Relaxed surfaces of ZnGeAs2 (I-42d)

Miller indices refer to the conventional cell with roughly a = 5.7 Å, c = 11.2 Å. A slab's termination, or an adsorbate's site, needn't be the most stable one. Unless it was free, the lattice is the bulk crystal's, which may come from another functional.

A (110) slab (12 As, 6 Ge and 6 Zn atoms), relaxed in r2SCAN:
24
Lattice="6.8881 0 0 -2.2158 6.522 0 0 0 23.9773" pbc="T T F"
As 2.335 5.77 6.598
As -0.071 2.454 6.891
Ge 6.556 0.097 7.421
Zn 2.112 3.51 7.434
Zn 1.403 6.445 8.819
As 3.545 2.379 9.029
Ge -1.053 3.237 8.979
As -0.957 5.683 8.953
As 2.436 5.628 10.925
As 0.089 2.411 10.995
Ge 2.412 3.183 11.043
Zn -2.148 6.491 10.984
Ge 1.304 6.444 12.934
Zn -1.04 3.23 12.993
As -1.019 5.672 12.982
As 3.544 2.367 13.052
As 2.437 5.64 14.948
As 0.151 2.422 15.025
Ge -2.161 6.498 14.998
Zn 2.511 3.184 15.158
Zn 3.22 0.249 16.543
Ge 5.448 3.358 16.556
As -1.179 5.715 17.086
As 3.442 2.509 17.379

A (211) slab (20 As, 10 Ge and 10 Zn atoms), relaxed in r2SCAN with the first 14 atoms held:
40
Lattice="6.8881 0 0 -0.1204 10.5735 0 0 0 25.9973" pbc="T T F"
As 2.243 2.254 10.988
Ge 3.324 8.291 11.3
As 1.02 9.043 11.604
Ge 2.216 4.513 11.919
As 6.8 5.262 12.231
Zn 1.108 0.734 12.537
As 5.687 1.49 12.852
Zn 6.768 7.53 13.156
As 4.459 8.289 13.463
Ge 5.66 3.752 13.775
As 3.356 4.504 14.079
Ge 4.432 10.547 14.393
As 2.248 0.723 14.705
Zn 3.324 6.769 15.012
Ge 4.689 3.914 7.078
As 2.254 3.757 7.155
As 0.882 0.092 7.707
As 6.607 6.873 8.172
Zn 2.921 10.071 8.316
Zn 1.805 5.775 8.494
Ge 1.122 2.338 8.786
As 5.673 3.001 9.114
Ge -0.006 8.947 9.349
Zn 5.786 5.361 9.939
As 4.617 9.811 9.893
As 3.397 6.027 10.368
Zn 4.548 1.572 10.688
As 1.04 7.557 15.202
Zn 2.338 2.966 15.722
As -0.009 3.746 15.955
Ge 0.998 9.698 16.313
As 5.661 0.051 16.605
Ge 0.036 6.055 16.768
Zn 5.214 2.465 17.13
As 4.667 6.815 17.136
Zn 4.025 9.072 17.679
As 3.105 2.953 18.15
Ge 3.177 5.284 18.105
As 1.801 9.083 18.595
As 1.28 6.629 18.857

A (102) slab (24 As, 12 Ge and 12 Zn atoms), relaxed in r2SCAN:
48
Lattice="5.6731 0 0 0 15.9422 0 0 0 23.9116" pbc="T T F"
As 4.189 2.062 6.621
As 4.067 13.937 6.709
As 4.299 5.965 6.763
As 4.174 9.863 6.877
Zn 5.287 15.928 7.348
Ge 5.343 3.895 7.443
Zn 5.344 11.999 7.372
Ge 5.427 7.93 7.532
Zn 3.014 1.921 8.834
Ge 2.977 13.919 8.84
Zn 2.916 5.908 8.886
As 1.52 15.904 8.907
As 1.514 3.908 8.997
Ge 2.9 9.983 8.974
As 1.498 11.957 8.964
As 1.554 7.929 9.065
As 4.354 1.925 10.915
As 4.347 5.896 10.907
As 4.321 13.908 10.92
Ge 0.112 15.872 10.929
Ge 0.102 3.915 11.014
Zn 0.048 7.918 11.047
As 4.331 9.928 10.965
Zn 0.1 11.927 10.981
Zn 2.885 1.916 12.865
Ge 2.939 5.919 12.897
Zn 2.936 13.849 12.931
As 1.494 15.848 12.947
As 1.511 3.937 13.005
As 1.517 7.909 12.997
Ge 2.949 9.904 12.983
As 1.484 11.868 12.991
As 4.391 1.905 14.846
As 4.351 5.925 14.914
As 4.335 13.819 14.948
Ge 0.063 15.793 14.938
Zn 0.079 3.926 15.026
As 4.356 9.872 15.005
Zn 0.177 7.912 15.078
Ge 0.141 11.857 15.072
Ge 2.59 1.904 16.38
Ge 2.506 5.938 16.469
Zn 2.508 13.777 16.54
Zn 2.451 9.848 16.563
As 1.337 15.913 17.035
As 1.462 3.868 17.148
As 1.231 11.839 17.203
As 1.353 7.772 17.291

A (101) slab (24 As, 12 Ge and 12 Zn atoms), relaxed in r2SCAN with the first 22 atoms held:
48
Lattice="6.8881 0 0 -2.2158 10.3395 0 0 0 29.1224" pbc="T T F"
Zn 4.552 1.056 11.398
Zn 0 6.225 11.398
As 3.416 3.132 12.031
As -1.135 8.302 12.031
Zn 1.108 2.612 12.663
Zn 3.444 7.782 12.663
As -0.033 4.684 13.301
As 2.304 9.854 13.301
Ge 4.552 4.168 13.929
Ge 0 9.338 13.929
As 1.075 1.064 14.561
As 3.411 6.233 14.561
Ge 5.66 0.555 15.194
Ge 1.108 5.725 15.194
As 4.524 2.625 15.821
As -0.028 7.794 15.821
Zn 2.216 2.111 16.459
Zn 4.552 7.281 16.459
As 1.08 4.188 17.092
As 3.416 9.357 17.092
Zn 5.66 3.668 17.724
Zn 1.108 8.838 17.724
As 1.46 6.523 7.187
As 2.012 4.187 7.979
Zn -0.794 6.949 8.026
Zn 5.538 0.977 8.123
As 4.552 8.958 8.188
Ge -0.186 3.106 8.714
Ge 2.349 8.051 8.94
As 1.311 10.25 9.367
As 5.562 5.128 9.54
Ge 3.256 4.67 10.116
Ge -1.083 9.906 10.121
As 0.023 1.662 10.753
As 2.298 6.71 10.909
As 4.45 5.743 18.276
As 2.297 0.62 18.364
Ge 2.219 5.193 19.023
Ge -2.183 10.337 18.968
As 5.718 2.029 19.548
As 0.858 7.192 19.722
Ge 5.305 6.708 20.301
Ge 3.526 1.232 20.441
Zn 2.158 8.969 20.787
As 2.603 3.684 21.014
As 4.582 8.978 21.007
Zn -0.376 3.606 21.205
As 4.636 4.99 22.039

A (100) slab (16 As, 8 Ge and 8 Zn atoms), relaxed in r2SCAN:
32
Lattice="5.6731 0 0 0 11.199 0 0 0 25.2862" pbc="T T F"
As 1.076 9.039 6.918
As 4.97 7.262 7.031
Ge 2.926 8.22 8.42
Ge 0.469 5.486 8.468
Zn 0.34 10.681 8.547
Zn 2.213 3.638 8.756
As 1.351 1.458 9.664
As 4.329 4.359 9.744
As 4.144 9.851 9.792
As 1.569 6.985 10.02
Ge 2.773 0.09 11.186
Ge 5.572 2.812 11.168
Zn 0.018 8.468 11.165
Zn 2.962 5.586 11.364
As 4.163 1.463 12.604
As 1.4 4.205 12.636
As 1.436 9.804 12.65
As 4.347 7.062 12.682
Zn 5.548 11.186 13.922
Zn 2.818 2.869 14.121
Ge 0.064 5.69 14.1
Ge 2.937 8.411 14.118
As 1.268 1.385 15.266
As 4.366 4.252 15.494
As 4.18 9.958 15.543
As 1.486 7.057 15.622
Zn 0.624 9.238 16.53
Zn 2.497 5.082 16.739
Ge 2.368 11.086 16.818
Ge 5.583 2.62 16.867
As 3.54 1.663 18.255
As 1.761 3.439 18.368

A (101) slab (24 As, 12 Ge and 12 Zn atoms), relaxed in r2SCAN with the first 24 atoms held:
48
Lattice="6.8881 0 0 -2.2158 10.3395 0 0 0 29.755" pbc="T T F"
Zn 4.552 1.056 11.398
Zn 0 6.225 11.398
As 3.416 3.132 12.031
As -1.135 8.302 12.031
Zn 1.108 2.612 12.663
Zn 3.444 7.782 12.663
As -0.033 4.684 13.301
As 2.304 9.854 13.301
Ge 4.552 4.168 13.929
Ge 0 9.338 13.929
As 1.075 1.064 14.561
As 3.411 6.233 14.561
Ge 5.66 0.555 15.194
Ge 1.108 5.725 15.194
As 4.524 2.625 15.821
As -0.028 7.794 15.821
Zn 2.216 2.111 16.459
Zn 4.552 7.281 16.459
As 1.08 4.188 17.092
As 3.416 9.357 17.092
Zn 5.66 3.668 17.724
Zn 1.108 8.838 17.724
As 2.183 0.57 18.362
As 4.519 5.74 18.362
As 1.573 6.561 7.22
Zn -0.66 7.043 8.023
As 2.148 4.262 8.066
As 4.714 8.919 8.118
Ge 2.475 8.171 8.923
As 3.545 0.017 9.301
Ge 0.23 3.402 9.303
As 5.613 5.205 9.502
Ge -0.918 9.778 10.039
Ge 3.347 4.742 10.216
As 0.04 1.499 10.722
As 2.298 6.78 10.884
Ge 6.814 0.046 19.001
Ge 2.234 5.16 19.022
As 5.558 2.065 19.591
As 0.985 7.248 19.634
Ge -1.355 6.826 20.333
Ge 3.398 1.136 20.407
Zn 2.244 8.929 20.824
As 2.173 3.375 20.865
As 4.649 9.046 21.049
Zn -0.272 3.563 21.17
Zn 3.844 4.551 21.981
As -1.01 5.534 22.403
